Relaxed structures from a DFT study of a Si dangling bond (backed by two Si and one O) near the interface of Hf0.5Zr0.5O2/SiO2 on Si(001)

They can include metastable forms and reference structures, such as a clean host or a free molecule. Learned potentials proposed many of the starting structures, and made any amorphous part.

A reaction's end (H5Hf17O130Si122Zr16, net moment 1 μB), relaxed in r2SCAN:
290
Lattice="10.8885 0 0 0 10.8885 0 1.0861 -0.355 38.0228" pbc="T T T"
O 2.86 2.734 0.155
O 8.331 8.111 0.212
Si 4.042 3.856 0.299
Si 9.471 9.269 0.277
Si 1.596 1.739 0.428
Si 2.013 7.047 0.4
Si 7.215 6.968 0.511
Si 4.119 9.397 0.465
Si 7.522 1.8 0.584
Si 9.192 3.581 0.619
Si 2.826 0.065 1.636
Si 0.251 8.15 1.56
Si 8.495 0.021 1.729
Si 5.684 2.782 1.667
Si 3.042 5.462 1.739
Si 8.32 5.385 1.816
Si 5.652 8.19 1.765
Si 0.11 2.767 1.869
Si 4.284 1.381 2.993
Si 9.796 6.795 3.017
Si 1.537 9.531 3.019
Si 1.572 4.158 3.088
Si 7.047 9.576 3.064
Si 9.794 1.295 3.211
Si 6.937 4.102 3.177
Si 4.355 6.799 3.151
Si 5.64 0.028 4.402
Si 2.939 2.739 4.395
Si 2.925 8.191 4.403
Si 8.414 8.168 4.388
Si 8.36 2.706 4.46
Si 0.226 5.491 4.46
Si 0.264 10.838 4.515
Si 5.657 5.463 4.557
Si 1.617 1.373 5.809
Si 6.991 1.364 5.803
Si 4.261 4.08 5.826
Si 9.744 4.092 5.795
Si 1.58 6.848 5.803
Si 7.068 6.837 5.825
Si 4.296 9.544 5.784
Si 9.743 9.499 5.819
Si 8.37 -0.002 7.138
Si 2.962 0.019 7.182
Si 0.225 2.73 7.154
Si 5.647 2.73 7.163
Si 2.92 5.473 7.158
Si 8.404 5.451 7.185
Si 0.216 8.16 7.186
Si 5.673 8.192 7.16
Si 4.325 1.38 8.55
Si 9.727 1.362 8.5
Si 1.572 4.117 8.517
Si 7.01 4.084 8.522
Si 4.305 6.81 8.516
Si 1.581 9.53 8.523
Si 7.037 9.548 8.531
Si 9.755 6.809 8.562
Si 5.704 0.026 9.897
Si 11.067 -0.019 9.856
Si 8.359 2.709 9.878
Si 2.965 2.786 9.864
Si 5.66 5.448 9.888
Si 11.108 5.444 9.913
Si 2.961 8.181 9.882
Si 8.378 8.178 9.906
Si 1.572 1.382 11.103
Si 9.694 4.085 11.226
Si 1.596 6.823 11.247
Si 4.362 9.537 11.227
Si 7.038 1.361 11.316
Si 4.329 4.107 11.302
Si 7 6.817 11.253
Si 9.717 9.539 11.296
Si 2.976 0.087 12.434
Si 11.071 2.657 12.466
Si 2.976 5.517 12.635
Si 8.348 5.461 12.609
Si 11.121 8.176 12.61
Si 8.341 -0.035 12.728
Si 5.69 2.732 12.69
Si 5.69 8.185 12.661
Si 1.541 4.043 13.744
Si 1.678 9.61 13.783
Si 4.291 1.313 13.962
Si 9.795 1.327 13.965
Si 9.743 6.817 13.964
Si 7.022 4.123 14.069
Si 4.264 6.923 14.079
Si 7.012 9.485 14.186
Si 2.638 2.52 15.099
Si 10.951 5.187 15.106
Si 0.57 0.188 15.204
Si 8.74 2.972 15.229
Si 5.857 5.772 15.348
Si 3.289 8.776 15.258
Si 5.105 10.403 15.275
Si 8.251 7.851 15.491
O 1.58 1.396 15.646
O 9.859 4.088 15.716
O 7.071 6.769 15.803
H 0.858 5.818 16.183
O 3.077 3.332 16.437
O 8.191 2.199 16.562
O 11.214 10.255 16.607
H 5.38 -0.05 16.675
O 2.502 8.654 16.725
O 5.108 5.429 16.755
O 8.924 8.115 16.975
Si 1.299 9.367 17.577
O 6.495 3.592 17.918
Si 2.602 3.388 17.984
O 10.037 5.927 18.001
Si 7.869 2.744 18.052
O 1.078 3.987 18.091
Si 5.317 4.673 18.159
Si 9.795 7.518 18.219
O 11.236 8.252 18.261
O 9.239 3.49 18.545
O 2.68 1.905 18.599
O 3.835 4.216 18.67
Si 10.517 4.515 18.661
O 1.985 10.264 18.736
O 7.44 1.545 19.021
O 5.936 5.605 19.331
Si 2.08 0.769 19.562
O 9.008 7.752 19.647
O 0.577 1.276 19.93
O 6.655 10.111 20.016
O 10.762 4.785 20.229
Si 7.531 0.577 20.298
O 9.128 0.275 20.462
Si 6.392 5.234 20.843
O 2.95 0.604 20.91
Si 10.39 1.044 21.089
O 7.847 4.595 21.102
Si 9.22 8.028 21.238
Hf 6.01 8.836 21.353
O 5.314 4.182 21.487
O 6.38 6.708 21.541
O 10.416 8.981 21.556
O 7.092 1.238 21.696
O 3.287 5.774 21.719
Zr 9.751 4.497 21.844
O 10.04 2.434 21.919
O 4.158 8.259 21.946
O 9.363 6.635 22.114
O 7.885 8.623 22.064
O 2.881 3.159 22.211
Si 3.92 4.38 22.249
O 1.564 7.688 22.204
O 11.025 0.298 22.385
Si 3.036 7.196 22.43
O 5.412 10.307 22.622
Hf 3.172 1.06 22.821
O 11.328 4.815 23.187
Zr 0.697 9.24 23.155
O 2.586 9.988 23.322
Zr 7.612 6.668 23.381
Hf 6.6 0.877 23.589
O 4.917 1.969 23.628
O 1.611 1.829 23.777
O 3.865 4.608 23.908
O 6.485 5.039 23.868
Hf 10.45 1.564 23.994
O 8.43 1.991 24.048
O 8.883 4.893 23.976
O 3.359 7.211 24.102
O 5.895 7.637 24.106
Hf 1.87 3.839 24.226
Zr 4.448 9.218 24.179
O 11.494 7.845 24.732
Zr 10.453 6.034 24.802
O 10.639 10.649 24.804
O 8.749 7.479 24.855
O 6.27 10.169 24.937
Hf 5.056 5.948 25.041
O 3.733 0.34 25.12
Zr 7.536 3.637 25.078
O 11.009 3.094 25.311
O 1.418 5.485 25.522
O 6.599 1.697 25.598
Zr 4.558 2.228 25.799
O 2.716 3.029 25.967
O 5.606 4.047 25.986
Hf 2.168 7.329 26.078
O 3.726 8.774 26.097
O 6.727 6.287 26.379
O 3.79 6.056 26.579
O 8.642 9.755 26.604
O 9.805 6.003 26.681
Zr 6.84 -0.243 26.825
O 1.475 0.796 26.931
Hf 8.321 7.593 26.861
O 1.282 9.131 26.941
Hf 10.545 10.452 26.851
O 8.013 3.758 26.985
Zr 3.041 10.482 26.98
O 9.947 1.481 27.122
Hf 0.938 2.735 27.219
O 4.731 0.886 27.416
O 6.528 8.801 27.64
Zr 6.51 4.935 27.962
O 1.9 6.875 28.114
O 9.97 7.926 28.13
O 7.303 1.14 28.259
O 10.405 3.932 28.282
O 2.253 3.767 28.406
Hf 8.892 2.516 28.471
O 4.915 3.653 28.5
Zr 3.367 5.477 28.571
O 8.038 6.179 28.628
Hf 9.971 5.869 28.849
O 5.224 6.411 28.941
O 10.621 10.342 28.944
O 2.796 9.694 28.963
Zr 0.837 8.519 29.069
Zr 5.621 1.88 29.284
O 0.915 1.875 29.436
O 7.305 3.472 29.49
Hf 5.789 8.339 29.481
O 5.421 10.473 29.732
O 3.735 1.499 29.973
O 11.096 6.934 30.22
Hf 2.358 2.96 30.297
O 9.263 1.883 30.366
O 2.921 5.098 30.466
O 7.412 8.22 30.453
Hf 3.616 10.36 30.609
Zr 10.893 0.497 30.677
O 9.554 4.688 30.825
O 4.45 8.487 31.014
O 0.928 9.375 30.986
O 5.848 2.505 31.343
Zr 7.929 3.25 31.503
O 1.966 0.891 31.693
O 1.054 3.696 31.737
Si 10.586 4.521 32.049
Si 7.74 8.413 32.022
O 3.505 3.369 32.169
O 7.076 4.948 32.173
Hf 11.197 7.877 32.244
O 9.204 7.867 32.288
O 9.893 0.114 32.403
O 2.42 7.232 32.367
O 7.476 9.958 32.41
Si 4.836 2.595 32.618
Zr 2.533 5.197 32.572
O 7.805 1.709 32.743
O 11.237 5.827 32.729
O 6.542 7.596 32.844
O 3.178 9.844 32.771
Si 8.415 0.251 33.034
O 4.274 1.109 32.997
Si 2.749 0.486 33.081
O 4.745 5.976 33.076
Hf 4.088 7.989 33.083
O 9.77 3.608 33.159
Si 6.394 5.958 33.198
O 5.444 3.321 33.947
O 11.212 8.723 34.039
H 5.624 9.624 34.312
O 1.932 0.787 34.408
O 2.436 5.211 34.538
O 7.198 5.844 34.613
O 8.249 0.065 34.656
Si 9.99 3.448 34.818
O 3.4 7.634 34.928
H 5.171 9.356 34.851
O 11.514 2.891 35.163
O 8.796 2.515 35.344
O 9.261 7.477 35.343
O 3.49 2.549 35.429
O 9.647 4.92 35.382
Si 1.96 1.963 35.536
Si 5.117 2.808 35.476
Si 10.759 8.147 35.467
O 6.203 1.581 35.628
Si 8.497 6.067 35.576
Si 2.437 6.469 35.555
Si 7.816 1.254 35.662
O 11.816 6.984 35.852
O 5.446 3.819 36.716
O 10.813 9.237 36.703
O 1.869 1.276 37.003
O 2.882 5.905 37.015
O 7.879 5.998 37.077
O 8.17 0.798 37.161
H 10.764 3.649 37.312
O 4.12 7.906 38.004

A reaction's end (H5Hf17O130Si122Zr16, net moment 1 μB), relaxed in r2SCAN:
290
Lattice="10.8885 0 0 0 10.8885 0 1.0861 -0.355 38.0228" pbc="T T T"
O 2.846 2.715 0.204
Si 4.028 3.837 0.27
O 8.316 8.099 0.276
Si 9.465 9.245 0.275
Si 1.582 1.708 0.404
Si 1.992 7.006 0.361
Si 4.1 9.356 0.388
Si 7.524 1.783 0.549
Si 7.201 6.942 0.502
Si 9.196 3.568 0.601
Si 2.83 0.024 1.61
Si 0.248 8.12 1.569
Si 8.483 0.007 1.732
Si 5.68 2.76 1.655
Si 3.028 5.439 1.737
Si 5.626 8.177 1.748
Si 8.316 5.358 1.817
Si 0.099 2.74 1.867
Si 4.273 1.354 2.969
Si 9.787 6.772 3.01
Si 1.535 9.513 3.006
Si 7.031 9.552 3.048
Si 1.563 4.132 3.075
Si 4.34 6.788 3.134
Si 9.781 1.279 3.209
Si 6.927 4.079 3.168
Si 5.63 0.01 4.397
Si 2.933 2.713 4.391
Si 8.403 8.148 4.387
Si 2.913 8.173 4.409
Si 8.348 2.689 4.467
Si 5.644 5.447 4.547
Si 0.216 5.465 4.46
Si 0.259 10.817 4.51
Si 6.98 1.342 5.8
Si 1.607 1.353 5.803
Si 4.252 4.061 5.815
Si 9.735 4.074 5.796
Si 1.569 6.824 5.798
Si 7.056 6.816 5.818
Si 4.288 9.527 5.779
Si 9.736 9.479 5.81
Si 8.363 -0.023 7.14
Si 2.953 0.001 7.185
Si 0.217 2.709 7.159
Si 5.637 2.712 7.164
Si 8.392 5.434 7.189
Si 2.912 5.451 7.16
Si 0.205 8.14 7.188
Si 5.663 8.174 7.162
Si 9.717 1.343 8.5
Si 4.313 1.364 8.549
Si 1.563 4.098 8.519
Si 7 4.066 8.522
Si 4.296 6.792 8.514
Si 1.571 9.511 8.521
Si 7.028 9.528 8.53
Si 9.743 6.792 8.562
Si 5.695 0.01 9.901
Si 11.058 -0.037 9.861
Si 8.349 2.691 9.885
Si 2.955 2.768 9.873
Si 5.65 5.43 9.894
Si 11.098 5.427 9.918
Si 2.952 8.164 9.886
Si 8.368 8.16 9.914
Si 1.561 1.363 11.108
Si 9.684 4.068 11.23
Si 1.586 6.806 11.248
Si 4.354 9.52 11.227
Si 7.028 1.344 11.32
Si 4.319 4.09 11.307
Si 6.989 6.798 11.258
Si 9.707 9.522 11.3
Si 2.967 0.07 12.444
Si 11.062 2.64 12.478
Si 8.338 5.441 12.623
Si 2.966 5.503 12.643
Si 11.112 8.158 12.617
Si 8.331 -0.052 12.735
Si 5.681 2.716 12.7
Si 5.681 8.169 12.669
Si 1.532 4.031 13.747
Si 1.668 9.591 13.787
Si 4.281 1.298 13.97
Si 9.784 1.309 13.971
Si 9.735 6.8 13.968
Si 7.011 4.105 14.081
Si 4.252 6.912 14.084
Si 7.003 9.469 14.191
Si 2.629 2.512 15.113
Si 10.945 5.173 15.119
Si 0.559 0.17 15.216
Si 8.728 2.948 15.251
Si 3.279 8.766 15.273
Si 5.1 10.392 15.285
Si 5.843 5.759 15.365
Si 8.249 7.836 15.504
O 1.568 1.383 15.632
O 9.851 4.069 15.703
O 7.065 6.754 15.789
H 0.857 5.806 16.188
O 3.061 3.326 16.442
O 8.187 2.173 16.575
O 11.21 10.238 16.609
H 5.385 -0.06 16.681
O 2.495 8.648 16.73
O 5.083 5.436 16.761
O 8.924 8.105 16.972
Si 1.294 9.359 17.6
O 6.495 3.604 17.868
Si 2.591 3.38 18
O 10.029 5.917 17.986
Si 7.855 2.743 18.067
O 1.069 3.985 18.086
Si 5.314 4.67 18.169
Si 9.788 7.504 18.233
O 11.233 8.235 18.257
O 9.234 3.486 18.53
O 2.668 1.892 18.593
O 3.832 4.205 18.668
Si 10.509 4.513 18.678
O 1.981 10.264 18.74
O 7.394 1.565 19.038
O 5.942 5.599 19.325
Si 2.076 0.767 19.587
O 8.996 7.752 19.642
O 0.571 1.273 19.934
O 6.64 10.117 20.021
O 10.756 4.794 20.232
Si 7.514 0.582 20.313
O 9.118 0.298 20.429
O 2.953 0.604 20.919
Si 6.399 5.246 20.851
Si 10.373 1.053 21.092
O 7.851 4.593 21.081
Si 9.218 8.041 21.239
Hf 6.002 8.853 21.384
O 5.312 4.199 21.48
O 6.395 6.726 21.526
O 10.426 8.988 21.52
O 7.094 1.234 21.714
O 3.281 5.782 21.707
O 10.031 2.449 21.907
Zr 9.746 4.506 21.868
O 4.144 8.267 21.896
O 9.356 6.646 22.103
O 7.895 8.646 22.067
O 2.891 3.161 22.206
Si 3.917 4.393 22.248
O 1.557 7.695 22.194
O 10.99 0.302 22.387
Si 3.033 7.209 22.415
O 5.386 10.331 22.637
Hf 3.183 1.069 22.846
O 11.33 4.822 23.181
Zr 0.689 9.245 23.151
O 2.574 9.992 23.318
Zr 7.618 6.696 23.393
Hf 6.596 0.885 23.618
O 4.922 1.99 23.641
O 1.605 1.835 23.765
O 6.487 5.065 23.846
O 3.858 4.631 23.901
Hf 10.445 1.572 24.01
O 8.427 2.005 24.045
O 8.884 4.906 23.966
O 3.363 7.236 24.085
O 5.892 7.668 24.076
Hf 1.87 3.846 24.231
Zr 4.431 9.241 24.197
O 11.493 7.85 24.723
Zr 10.453 6.038 24.816
O 10.637 10.652 24.797
O 8.758 7.491 24.859
Hf 5.057 5.967 25.028
O 6.261 10.178 24.952
O 3.726 0.353 25.109
Zr 7.524 3.651 25.071
O 11.012 3.11 25.309
O 1.426 5.496 25.516
O 6.599 1.709 25.606
Zr 4.561 2.238 25.827
O 2.717 3.038 25.963
O 5.6 4.063 25.957
Hf 2.166 7.341 26.078
O 3.724 8.788 26.103
O 6.732 6.291 26.356
O 3.795 6.076 26.564
O 8.636 9.761 26.602
O 9.814 6.01 26.686
O 1.475 0.807 26.918
Hf 8.318 7.599 26.875
O 1.273 9.139 26.936
Hf 10.535 10.467 26.852
Zr 6.824 10.628 26.854
O 8.01 3.769 26.97
Zr 3.028 10.486 27
O 9.941 1.499 27.099
Hf 0.939 2.744 27.237
O 4.729 0.872 27.413
O 6.541 8.78 27.651
Zr 6.504 4.94 27.953
O 1.901 6.888 28.102
O 9.956 7.926 28.145
O 7.306 1.144 28.25
O 10.397 3.945 28.282
O 2.258 3.778 28.405
Hf 8.886 2.526 28.46
O 4.919 3.631 28.454
Zr 3.361 5.488 28.561
O 8.033 6.178 28.617
Hf 9.968 5.875 28.872
O 5.229 6.403 28.935
O 10.61 10.362 28.917
O 2.793 9.697 28.973
Zr 11.711 8.533 29.069
Zr 5.621 1.875 29.284
O 0.91 1.896 29.406
O 7.3 3.482 29.479
Hf 5.809 8.326 29.517
O 5.442 10.466 29.703
O 3.738 1.501 29.971
O 11.119 6.935 30.217
Hf 2.354 2.972 30.311
O 9.25 1.893 30.354
O 2.933 5.12 30.448
O 7.45 8.19 30.451
Hf 3.645 10.353 30.618
Zr 10.891 0.518 30.667
O 9.549 4.705 30.838
O 11.758 9.408 30.959
O 4.504 8.511 31.058
O 5.86 2.477 31.335
Zr 7.931 3.249 31.499
O 1.913 0.971 31.675
O 1.063 3.748 31.718
Si 7.795 8.407 32.02
O 3.531 3.415 32.139
Si 10.597 4.553 32.056
O 7.063 4.924 32.186
O 9.254 7.859 32.296
Hf 11.263 7.902 32.256
O 7.566 9.971 32.338
O 9.945 0.189 32.428
O 2.403 7.282 32.387
Si 4.816 2.579 32.586
Zr 2.571 5.3 32.552
O 3.027 9.837 32.665
O 7.821 1.724 32.762
O 11.227 5.855 32.751
O 6.61 7.584 32.843
O 4.22 1.102 32.938
Si 8.447 0.262 33.018
Si 2.698 0.477 33.04
O 4.764 6.018 33.117
O 9.789 3.617 33.165
Si 6.404 5.968 33.195
Hf 4.212 8.11 33.212
O 5.433 3.275 33.935
O 11.21 8.736 34.071
H 5.115 9.462 34.125
O 1.912 0.779 34.393
O 2.396 5.144 34.533
O 8.28 0.056 34.642
O 7.206 5.813 34.619
Si 9.995 3.442 34.81
O 3.359 7.574 34.962
O 11.506 2.877 35.197
O 8.805 2.51 35.366
O 9.653 4.904 35.41
O 9.249 7.469 35.383
Si 1.954 1.943 35.514
O 3.493 2.508 35.459
Si 5.114 2.772 35.451
Si 2.399 6.41 35.531
Si 10.756 8.121 35.465
Si 7.826 1.236 35.633
Si 8.498 6.048 35.566
O 6.219 1.576 35.657
O 11.785 6.944 35.881
O 5.423 3.795 36.708
O 10.808 9.21 36.724
O 1.856 1.256 36.999
O 2.828 5.834 37.018
O 8.179 0.767 37.147
O 7.877 5.972 37.084
H 5.832 9.568 37.203
H 10.797 3.662 37.317
O 4.102 7.853 37.989

A reaction's end (H5Hf17O130Si122Zr16, net moment 1 μB), relaxed in HSE06:
290
Lattice="10.8885 0 0 0 10.8885 0 1.0861 -0.355 38.0228" pbc="T T T"
O 2.853 2.719 0.168
O 8.324 8.104 0.227
Si 4.032 3.84 0.3
Si 9.465 9.258 0.277
Si 1.591 1.726 0.428
Si 2.005 7.046 0.391
Si 7.206 6.964 0.51
Si 4.11 9.393 0.477
Si 7.509 1.792 0.588
Si 9.174 3.567 0.634
Si 2.815 0.058 1.644
Si 0.242 8.14 1.559
Si 8.484 0.009 1.724
Si 5.672 2.772 1.67
Si 3.028 5.453 1.728
Si 8.305 5.378 1.817
Si 5.642 8.179 1.767
Si 0.1 2.754 1.867
Si 4.272 1.374 2.995
Si 9.785 6.787 3.012
Si 1.524 9.523 3.017
Si 1.56 4.15 3.08
Si 4.342 6.787 3.144
Si 7.037 9.568 3.061
Si 9.782 1.284 3.204
Si 6.923 4.095 3.174
Si 5.63 0.02 4.395
Si 2.926 2.734 4.388
Si 8.349 2.698 4.447
Si 0.215 5.482 4.45
Si 2.914 8.182 4.394
Si 8.404 8.159 4.381
Si 0.25 10.828 4.51
Si 5.642 5.454 4.552
Si 1.604 1.366 5.798
Si 6.98 1.357 5.792
Si 4.247 4.072 5.818
Si 9.732 4.084 5.782
Si 1.568 6.84 5.79
Si 7.056 6.829 5.814
Si 4.285 9.536 5.772
Si 9.73 9.49 5.811
Si 8.359 -0.008 7.124
Si 0.212 2.723 7.139
Si 5.636 2.722 7.149
Si 2.908 5.467 7.144
Si 5.661 8.185 7.145
Si 2.951 0.012 7.166
Si 8.393 5.443 7.17
Si 0.205 8.152 7.172
Si 4.312 1.373 8.534
Si 9.715 1.357 8.483
Si 1.559 4.11 8.499
Si 6.998 4.077 8.505
Si 4.293 6.805 8.499
Si 9.744 6.801 8.545
Si 1.57 9.524 8.505
Si 7.025 9.542 8.513
Si 11.056 -0.025 9.833
Si 2.953 2.781 9.843
Si 5.692 0.02 9.878
Si 8.347 2.703 9.859
Si 5.647 5.441 9.865
Si 11.097 5.438 9.893
Si 2.951 8.177 9.863
Si 8.367 8.172 9.884
Si 1.559 1.376 11.078
Si 9.682 4.081 11.203
Si 1.585 6.818 11.223
Si 6.986 6.812 11.227
Si 4.352 9.531 11.207
Si 7.026 1.356 11.294
Si 4.316 4.103 11.278
Si 9.705 9.534 11.271
Si 2.966 0.084 12.407
Si 11.059 2.651 12.438
Si 2.967 5.516 12.61
Si 8.336 5.46 12.579
Si 5.68 8.177 12.638
Si 11.109 8.172 12.582
Si 8.33 -0.042 12.7
Si 5.676 2.728 12.662
Si 1.53 4.04 13.71
Si 1.668 9.605 13.75
Si 4.277 1.311 13.934
Si 9.781 1.322 13.935
Si 9.729 6.816 13.933
Si 7.01 4.122 14.033
Si 4.256 6.918 14.057
Si 7.004 9.476 14.156
Si 2.623 2.52 15.069
Si 10.932 5.179 15.065
Si 0.56 0.185 15.166
Si 8.722 2.967 15.194
Si 3.282 8.777 15.223
Si 5.097 10.398 15.234
Si 5.855 5.768 15.324
Si 8.244 7.847 15.47
O 1.565 1.395 15.597
O 9.838 4.084 15.665
O 7.064 6.767 15.768
H 0.828 5.801 16.153
O 3.042 3.33 16.413
O 8.173 2.204 16.53
H 5.374 -0.062 16.634
O 11.213 10.259 16.571
O 5.125 5.413 16.736
O 2.502 8.669 16.694
O 8.915 8.105 16.956
Si 1.298 9.378 17.543
O 6.477 3.563 17.916
Si 7.863 2.736 18.026
Si 2.583 3.395 17.961
O 10.043 5.94 18.002
O 1.068 4.005 18.087
Si 5.314 4.658 18.142
Si 9.795 7.528 18.203
O 11.234 8.265 18.225
O 9.224 3.504 18.501
O 2.651 1.917 18.583
O 3.825 4.216 18.636
Si 10.502 4.52 18.652
O 1.975 10.276 18.705
O 7.468 1.532 18.999
O 5.931 5.581 19.32
Si 2.061 0.775 19.541
O 9.028 7.772 19.639
O 11.443 1.264 19.918
O 6.648 10.114 20.006
O 10.718 4.759 20.226
Si 7.524 0.577 20.288
O 9.115 0.271 20.483
Si 6.374 5.225 20.839
O 2.93 0.619 20.887
Si 10.382 1.042 21.089
O 7.822 4.585 21.119
Si 9.209 8.019 21.237
Hf 5.999 8.83 21.334
O 5.284 4.192 21.485
O 6.36 6.7 21.53
O 10.385 8.972 21.61
O 7.067 1.243 21.676
O 3.263 5.79 21.723
Zr 9.725 4.494 21.845
O 10.033 2.432 21.919
O 4.154 8.266 21.941
O 7.865 8.599 22.047
O 9.334 6.618 22.097
O 2.858 3.18 22.213
Si 3.895 4.398 22.248
O 1.562 7.719 22.201
O 11.029 0.302 22.379
Si 3.028 7.216 22.429
O 5.432 10.284 22.624
Hf 3.136 1.073 22.8
O 11.285 4.813 23.19
Zr 0.697 9.253 23.161
O 2.591 9.999 23.314
Zr 7.589 6.665 23.369
Hf 6.584 0.883 23.572
O 4.885 1.95 23.61
O 1.59 1.848 23.762
O 3.847 4.622 23.903
O 6.471 5.047 23.876
Hf 10.438 1.577 23.985
O 8.412 2.008 24.043
O 8.858 4.903 23.977
O 3.35 7.232 24.098
O 5.883 7.637 24.104
Hf 1.848 3.854 24.227
Zr 4.444 9.228 24.175
O 11.472 7.856 24.72
O 10.632 -0.225 24.796
Zr 10.429 6.049 24.787
O 8.725 7.469 24.839
O 6.242 10.189 24.944
Hf 5.043 5.951 25.046
O 3.713 0.347 25.128
Zr 7.509 3.646 25.076
O 11.005 3.09 25.312
O 1.389 5.505 25.501
O 6.573 1.716 25.568
Zr 4.538 2.22 25.77
O 2.707 3.034 25.952
O 5.586 4.047 25.987
Hf 2.152 7.341 26.07
O 3.704 8.793 26.082
O 6.705 6.293 26.386
O 3.763 6.067 26.573
O 8.628 9.771 26.59
O 9.792 6.019 26.664
Zr 6.834 -0.232 26.816
Hf 8.308 7.598 26.848
Hf 10.538 10.463 26.843
O 1.468 0.799 26.928
O 1.273 9.142 26.936
O 7.987 3.77 26.975
Zr 3.029 10.491 26.974
O 9.942 1.489 27.123
Hf 0.933 2.738 27.219
O 4.71 0.917 27.401
O 6.524 8.827 27.631
Zr 6.501 4.947 27.959
O 1.9 6.894 28.109
O 9.966 7.934 28.111
O 7.274 1.163 28.236
O 10.39 3.942 28.268
O 2.248 3.786 28.395
Hf 8.876 2.528 28.457
O 4.915 3.687 28.524
Zr 3.359 5.494 28.564
O 8.03 6.188 28.611
Hf 9.964 5.883 28.828
O 5.209 6.429 28.922
O 10.62 10.348 28.932
O 2.785 9.71 28.952
Zr 11.715 8.531 29.053
Zr 5.606 1.902 29.269
O 0.915 1.887 29.433
O 7.299 3.48 29.485
Hf 5.781 8.359 29.47
O 5.405 10.487 29.704
O 3.736 1.518 29.966
O 11.084 6.951 30.197
O 9.255 1.884 30.342
Hf 2.357 2.98 30.285
O 2.904 5.114 30.449
O 7.402 8.248 30.444
Hf 3.61 10.379 30.596
Zr 10.886 0.506 30.654
O 9.555 4.675 30.834
O 4.45 8.512 31.005
O 0.911 9.382 30.963
O 5.852 2.504 31.334
Zr 7.927 3.256 31.487
O 1.957 0.89 31.677
O 1.067 3.709 31.736
Si 7.745 8.428 32.008
O 3.517 3.399 32.143
Si 10.593 4.521 32.051
O 7.08 4.94 32.181
Hf 11.195 7.885 32.228
O 9.207 7.881 32.262
O 9.896 0.128 32.373
O 2.425 7.238 32.354
O 7.487 9.969 32.408
Si 4.832 2.607 32.601
Zr 2.534 5.212 32.553
O 7.825 1.724 32.721
O 11.248 5.837 32.702
O 6.557 7.602 32.828
O 3.18 9.859 32.758
Si 8.427 0.265 33.018
O 4.254 1.128 32.974
Si 2.738 0.496 33.066
O 4.759 5.997 33.064
Hf 4.089 7.999 33.069
O 9.797 3.615 33.172
Si 6.405 5.969 33.19
O 5.43 3.316 33.942
O 11.197 8.72 34.03
H 5.63 9.623 34.335
O 1.925 0.799 34.392
O 2.447 5.233 34.511
O 8.265 0.084 34.639
O 7.204 5.859 34.606
Si 10.003 3.453 34.828
O 3.406 7.649 34.915
H 5.168 9.354 34.867
O 11.523 2.896 35.185
O 8.811 2.516 35.344
O 9.267 7.472 35.346
O 3.494 2.534 35.432
O 9.642 4.918 35.392
Si 1.963 1.955 35.538
Si 5.117 2.797 35.469
Si 2.447 6.483 35.537
Si 10.761 8.145 35.461
O 6.215 1.583 35.609
Si 8.496 6.069 35.577
Si 7.827 1.261 35.654
O 11.827 6.991 35.834
O 5.439 3.795 36.72
O 10.809 9.223 36.706
O 1.877 1.258 36.998
O 2.887 5.921 36.997
O 7.872 6.005 37.074
O 8.165 0.809 37.156
H 10.735 3.63 37.324
O 4.109 7.91 38.018
